Relaxed structures: Pm-3m RuAl(110) on F-43m ScPdSb(110)

9 cells of RuAl(110) on 4 of ScPdSb(110), with [2-21] along [1-10]; the film is strained by +0.1% and +0.1% in the plane and +0.1% along its normal. The learned potential PET-MAD placed the film on the substrate, for up to three pairs of terminations. DFT then relaxed up to 6 Å on each side of the interface, with the rest of the substrate held and the rest of the film rigid, and the same atoms of each slab alone.

The interface (54 Al, 40 Pd, 54 Ru, 40 Sb and 40 Sc atoms), relaxed in r2SCAN+rVV10:
228
Lattice="8.949 0 0 0 12.6558 0 0 0 46.08" pbc="T T F"
Sb 2.245 6.231 6.521
Sb 6.72 6.231 6.521
Sb 2.245 12.559 6.521
Sb 6.72 12.559 6.521
Pd 0.005 1.503 6.787
Pd 4.48 1.503 6.787
Sc 2.242 3.106 6.806
Sc 6.717 3.106 6.806
Pd 0.005 7.831 6.787
Pd 4.48 7.831 6.787
Sc 2.242 9.434 6.806
Sc 6.717 9.434 6.806
Sb 0.001 3.171 8.907
Sb 4.476 3.171 8.907
Pd 2.237 4.744 8.943
Pd 6.712 4.744 8.943
Sc 0.003 6.318 8.88
Sc 4.478 6.318 8.88
Sb 0.001 9.499 8.907
Sb 4.476 9.499 8.907
Pd 2.237 11.072 8.943
Pd 6.712 11.072 8.943
Sc 0.003 12.646 8.88
Sc 4.478 12.646 8.88
Sb 2.237 0 11.148
Sb 6.712 0 11.148
Pd 0 1.582 11.148
Pd 4.475 1.582 11.148
Sc 2.237 3.164 11.148
Sc 6.712 3.164 11.148
Sb 2.237 6.328 11.148
Sb 6.712 6.328 11.148
Pd 0 7.91 11.148
Pd 4.475 7.91 11.148
Sc 2.237 9.492 11.148
Sc 6.712 9.492 11.148
Sc 0 0 13.385
Sc 4.475 0 13.385
Sb 0 3.164 13.385
Sb 4.475 3.164 13.385
Pd 2.237 4.746 13.385
Pd 6.712 4.746 13.385
Sc 0 6.328 13.385
Sc 4.475 6.328 13.385
Sb 0 9.492 13.385
Sb 4.475 9.492 13.385
Pd 2.237 11.074 13.385
Pd 6.712 11.074 13.385
Sb 2.237 0 15.623
Sb 6.712 0 15.623
Pd 0 1.582 15.623
Pd 4.475 1.582 15.623
Sc 2.237 3.164 15.623
Sc 6.712 3.164 15.623
Sb 2.237 6.328 15.623
Sb 6.712 6.328 15.623
Pd 0 7.91 15.623
Pd 4.475 7.91 15.623
Sc 2.237 9.492 15.623
Sc 6.712 9.492 15.623
Sc 0 0 17.86
Sc 4.475 0 17.86
Sb 0 3.164 17.86
Sb 4.475 3.164 17.86
Pd 2.237 4.746 17.86
Pd 6.712 4.746 17.86
Sc 0 6.328 17.86
Sc 4.475 6.328 17.86
Sb 0 9.492 17.86
Sb 4.475 9.492 17.86
Pd 2.237 11.074 17.86
Pd 6.712 11.074 17.86
Sb 2.237 0 20.097
Sb 6.712 0 20.097
Pd 0 1.582 20.097
Pd 4.475 1.582 20.097
Sc 2.237 3.164 20.097
Sc 6.712 3.164 20.097
Sb 2.237 6.328 20.097
Sb 6.712 6.328 20.097
Pd 0 7.91 20.097
Pd 4.475 7.91 20.097
Sc 2.237 9.492 20.097
Sc 6.712 9.492 20.097
Sc 8.934 0.011 22.331
Sb 0.017 3.198 22.295
Sb 4.487 3.157 22.327
Pd 2.268 4.757 22.324
Pd 6.712 4.75 22.314
Sc 0.02 6.312 22.316
Sc 4.489 6.349 22.34
Sb 4.46 9.518 22.319
Sb 8.935 9.492 22.322
Pd 2.213 11.076 22.328
Pd 6.709 11.072 22.336
Sc 4.461 12.633 22.329
Pd 4.458 1.507 24.5
Pd 8.941 1.646 24.469
Sc 6.736 3.161 24.543
Pd 0.015 7.863 24.483
Pd 4.506 7.967 24.512
Sc 2.307 3.195 24.569
Sb 2.351 6.317 24.592
Sb 6.747 6.312 24.556
Sc 2.148 9.529 24.59
Sc 6.707 9.499 24.59
Sb 6.7 12.627 24.603
Sb 2.14 12.651 24.584
Sb 0.254 3.345 26.717
Sc 0.234 6.24 26.742
Sb 4.635 2.856 26.791
Pd 6.787 4.722 26.768
Sb 8.835 9.241 26.827
Sb 4.167 9.531 26.786
Sc 4.23 12.501 26.827
Sc 8.755 0.4 26.881
Pd 2.769 4.811 26.916
Sc 4.825 6.546 26.883
Pd 6.679 11.085 26.85
Pd 1.714 11.19 26.887
Ru 2.276 8.085 28.853
Ru 4.32 1.138 29.009
Ru 5.197 3.938 29.035
Ru 7.264 9.413 29.02
Al 1.869 0.278 29.082
Ru 0.298 2.328 29.097
Ru 1.131 5.203 29.082
Ru 6.232 6.609 29.109
Ru 3.365 10.848 29.069
Ru 8.248 12.182 29.131
Al 6.782 1.719 29.176
Al 2.715 3.154 29.165
Al 7.696 4.484 29.192
Al 5.777 11.581 29.225
Al 3.611 5.936 29.286
Al 8.725 7.355 29.297
Al 4.809 8.664 29.278
Al 0.871 10.185 29.252
Ru 6.264 0.319 31.231
Al 8.739 0.995 31.237
Ru 2.274 1.703 31.21
Al 4.758 2.446 31.198
Ru 7.222 3.117 31.23
Al 0.756 3.794 31.221
Al 5.727 5.231 31.238
Al 1.753 6.653 31.162
Ru 4.238 7.33 31.249
Al 6.751 8.051 31.235
Ru 0.301 8.757 31.232
Al 2.782 9.43 31.167
Ru 5.266 10.151 31.238
Al 7.742 10.819 31.225
Ru 1.32 11.573 31.226
Al 3.792 12.28 31.179
Ru 3.239 4.505 31.259
Ru 8.233 5.908 31.274
Al 1.787 0.316 33.321
Ru 4.268 1.008 33.31
Al 6.749 1.713 33.333
Ru 0.278 2.415 33.333
Al 2.755 3.101 33.329
Ru 5.244 3.816 33.33
Al 7.729 4.514 33.339
Ru 1.276 5.235 33.314
Al 3.758 5.928 33.334
Ru 6.244 6.634 33.322
Al 8.732 7.345 33.325
Ru 2.269 8.039 33.306
Al 4.761 8.745 33.327
Ru 7.252 9.446 33.335
Al 0.793 10.156 33.324
Ru 3.276 10.854 33.308
Al 5.762 11.56 33.325
Ru 8.251 12.255 33.319
Ru 6.252 0.306 35.431
Al 8.736 1.009 35.416
Ru 2.274 1.712 35.431
Al 4.759 2.415 35.416
Ru 7.246 3.118 35.431
Al 0.781 3.821 35.416
Ru 3.269 4.524 35.431
Al 5.753 5.227 35.416
Ru 8.24 5.93 35.431
Al 1.776 6.633 35.416
Ru 4.263 7.337 35.431
Al 6.747 8.04 35.416
Ru 0.286 8.743 35.431
Al 2.77 9.446 35.416
Ru 5.257 10.149 35.431
Al 7.742 10.852 35.416
Ru 1.28 11.555 35.431
Al 3.764 12.258 35.416
Al 1.776 0.305 37.531
Ru 4.263 1.009 37.5
Al 6.748 1.712 37.531
Ru 0.285 2.415 37.5
Al 2.771 3.118 37.531
Ru 5.257 3.821 37.5
Al 7.742 4.524 37.531
Ru 1.28 5.228 37.5
Al 3.765 5.93 37.531
Ru 6.251 6.634 37.5
Al 8.737 7.336 37.531
Ru 2.274 8.04 37.5
Al 4.76 8.743 37.531
Ru 7.246 9.446 37.5
Al 0.782 10.149 37.531
Ru 3.268 10.852 37.5
Al 5.754 11.555 37.531
Ru 8.24 12.259 37.5
Ru 6.253 0.307 39.601
Al 8.738 1.011 39.57
Ru 2.276 1.714 39.601
Al 4.76 2.417 39.57
Ru 7.247 3.12 39.601
Al 0.783 3.823 39.57
Ru 3.27 4.526 39.601
Al 5.755 5.23 39.57
Ru 8.242 5.932 39.601
Al 1.777 6.636 39.57
Ru 4.264 7.338 39.601
Al 6.749 8.042 39.57
Ru 0.287 8.745 39.601
Al 2.772 9.448 39.57
Ru 5.258 10.151 39.601
Al 7.743 10.854 39.57
Ru 1.281 11.557 39.601
Al 3.766 12.261 39.57

The strained slab of Pm-3m RuAl(110) alone (54 Al and 54 Ru atoms), relaxed in r2SCAN+rVV10:
108
Lattice="8.949 0 0 0 12.6558 0 0 0 24" pbc="T T F"
Al 1.78 0.32 6.787
Ru 4.266 1.024 6.754
Al 6.752 1.726 6.788
Ru 0.288 2.429 6.754
Al 2.774 3.133 6.787
Ru 5.26 3.836 6.754
Al 7.746 4.538 6.787
Ru 1.283 5.242 6.754
Al 3.769 5.945 6.788
Ru 6.254 6.648 6.754
Al 8.74 7.352 6.787
Ru 2.277 8.054 6.754
Al 4.763 8.757 6.787
Ru 7.248 9.461 6.754
Al 0.786 10.163 6.788
Ru 3.271 10.866 6.754
Al 5.757 11.57 6.787
Ru 8.243 12.273 6.754
Al 8.74 1.023 8.842
Al 4.762 2.429 8.842
Al 0.785 3.836 8.842
Al 5.757 5.242 8.842
Al 1.78 6.648 8.842
Al 6.751 8.055 8.842
Al 2.774 9.46 8.842
Al 7.745 10.866 8.842
Al 3.768 12.273 8.842
Ru 6.254 0.32 8.864
Ru 2.276 1.726 8.864
Ru 7.248 3.132 8.864
Ru 3.271 4.539 8.864
Ru 8.242 5.945 8.864
Ru 4.265 7.351 8.864
Ru 0.288 8.757 8.864
Ru 5.259 10.164 8.864
Ru 1.282 11.57 8.864
Al 1.779 0.32 10.948
Ru 4.265 1.023 10.942
Al 6.751 1.726 10.949
Ru 0.287 2.429 10.942
Al 2.773 3.132 10.948
Ru 5.259 3.835 10.942
Al 7.745 4.539 10.948
Ru 1.282 5.242 10.942
Al 3.768 5.945 10.949
Ru 6.253 6.648 10.942
Al 8.739 7.351 10.948
Ru 2.276 8.054 10.942
Al 4.762 8.757 10.948
Ru 7.248 9.46 10.942
Al 0.785 10.163 10.948
Ru 3.271 10.867 10.942
Al 5.756 11.569 10.948
Ru 8.242 12.273 10.942
Al 8.738 1.023 13.041
Al 4.761 2.429 13.041
Al 0.783 3.835 13.041
Al 5.755 5.241 13.041
Al 1.778 6.648 13.041
Al 6.749 8.054 13.041
Al 2.772 9.46 13.041
Al 7.744 10.866 13.041
Al 3.766 12.272 13.041
Ru 6.253 0.32 13.056
Ru 2.276 1.726 13.056
Ru 7.248 3.132 13.056
Ru 3.271 4.538 13.056
Ru 8.242 5.945 13.056
Ru 4.265 7.351 13.056
Ru 0.287 8.757 13.056
Ru 5.259 10.163 13.056
Ru 1.282 11.569 13.056
Ru 4.265 1.023 15.124
Ru 0.287 2.429 15.124
Ru 5.259 3.836 15.124
Ru 1.282 5.242 15.124
Ru 6.253 6.648 15.124
Ru 2.276 8.054 15.124
Ru 7.248 9.46 15.124
Ru 3.27 10.867 15.124
Ru 8.242 12.273 15.124
Al 1.778 0.32 15.156
Al 6.75 1.726 15.156
Al 2.773 3.132 15.156
Al 7.744 4.538 15.156
Al 3.767 5.944 15.156
Al 8.739 7.351 15.156
Al 4.761 8.757 15.156
Al 0.784 10.163 15.156
Al 5.756 11.569 15.156
Ru 6.255 0.322 17.225
Al 8.74 1.025 17.195
Ru 2.277 1.728 17.225
Al 4.762 2.431 17.195
Ru 7.249 3.134 17.225
Al 0.785 3.838 17.195
Ru 3.272 4.54 17.225
Al 5.757 5.244 17.195
Ru 8.243 5.947 17.225
Al 1.779 6.65 17.195
Ru 4.266 7.353 17.225
Al 6.751 8.056 17.195
Ru 0.289 8.759 17.225
Al 2.774 9.462 17.195
Ru 5.26 10.165 17.225
Al 7.745 10.869 17.195
Ru 1.283 11.571 17.225
Al 3.768 12.275 17.195
